Relaxed surfaces of Hf2MgYN4 (Imma)

Miller indices refer to the conventional cell with roughly a = 6.5 Å, b = 6.4 Å, c = 9.2 Å. A slab's termination, or an adsorbate's site, needn't be the most stable one. Unless it was free, the lattice is the bulk crystal's, which may come from another functional.

A (110) slab (12 Hf, 6 Mg, 24 N and 6 Y atoms), relaxed in r2SCAN:
48
Lattice="6.5 0 0 0.0052 6.5 0 0 0 26.9374" pbc="T T F"
Y 4.865 1.612 7.64
N 6.488 3.374 7.686
N 3.233 3.345 7.829
N 3.23 6.39 7.767
N 6.5 6.396 7.771
Mg 1.584 1.564 7.868
Hf 1.599 4.886 7.862
Hf 4.885 4.888 7.892
N 1.68 4.884 9.923
N 4.777 1.575 10
Hf 3.234 3.195 10.047
N 4.793 4.879 9.965
Hf 3.234 0.019 10.065
N 1.695 1.574 10.072
Y 6.485 3.19 10.071
Mg 6.474 6.498 10.051
N 3.272 0.028 12.231
N 6.452 0.051 12.341
Hf 1.604 1.596 12.349
Hf 4.864 1.596 12.345
N 3.259 3.148 12.275
Y 1.602 4.849 12.336
Mg 4.854 4.844 12.344
N 6.445 3.163 12.398
N 4.909 1.628 14.539
N 1.521 1.619 14.596
Mg 3.229 3.22 14.593
Hf 6.477 3.208 14.593
Y 3.227 6.473 14.601
Hf 6.48 6.468 14.588
N 1.546 4.799 14.706
N 4.927 4.814 14.663
Mg 1.574 1.602 16.887
Y 4.882 1.589 16.867
N 6.498 3.295 16.937
Hf 1.555 4.836 16.873
Hf 4.88 4.84 16.891
N 6.502 6.377 16.865
N 3.194 3.281 16.973
N 3.192 6.394 17.015
Hf 3.185 3.19 19.046
N 4.729 4.841 19.109
Mg 0.012 6.488 19.07
Hf 3.19 6.475 19.076
N 1.676 1.576 19.166
N 1.684 4.846 19.171
N 4.698 1.586 19.252
Y 6.461 3.208 19.298

A (001) slab (12 Hf, 6 Mg, 24 N and 6 Y atoms), relaxed in r2SCAN with the first 16 atoms held:
48
Lattice="6.4871 0 0 0 6.5181 0 0 0 26.8963" pbc="T T F"
N 3.244 3.36 12.244
N 3.244 6.417 12.244
Y 1.622 1.63 12.283
Y 4.865 1.63 12.283
N 0 3.36 12.321
Hf 1.622 4.889 12.283
Hf 4.865 4.889 12.283
N 0 6.417 12.321
N 1.56 4.889 14.508
N 4.927 4.889 14.508
Hf 0 0 14.58
Mg 3.244 0 14.58
Hf 0 3.259 14.58
Mg 3.244 3.259 14.58
N 1.56 1.63 14.652
N 4.927 1.63 14.652
N 0 0.119 7.705
N 0 3.14 7.705
Y 1.608 4.889 7.683
Y 4.879 4.889 7.683
N 3.244 0.114 7.755
N 3.244 3.145 7.755
Hf 1.595 1.63 7.873
Hf 4.892 1.63 7.873
N 1.663 1.63 9.914
N 4.824 1.63 9.914
Mg 0 3.301 10.013
Hf 3.244 3.296 10.018
N 1.67 4.889 10.003
N 4.817 4.889 10.003
Mg 0 6.476 10.013
Hf 3.244 6.481 10.018
N 0 0.109 16.845
N 0 3.151 16.845
Hf 1.594 1.63 16.881
Hf 4.893 1.63 16.881
Y 1.602 4.889 16.861
Y 4.885 4.889 16.861
N 3.244 0.093 16.982
N 3.244 3.166 16.982
Mg 0 0.013 19.134
N 1.711 1.63 19.106
N 4.776 1.63 19.106
Mg 0 3.246 19.134
Hf 3.244 3.266 19.102
Hf 3.244 6.511 19.102
N 1.742 4.889 19.204
N 4.745 4.889 19.204
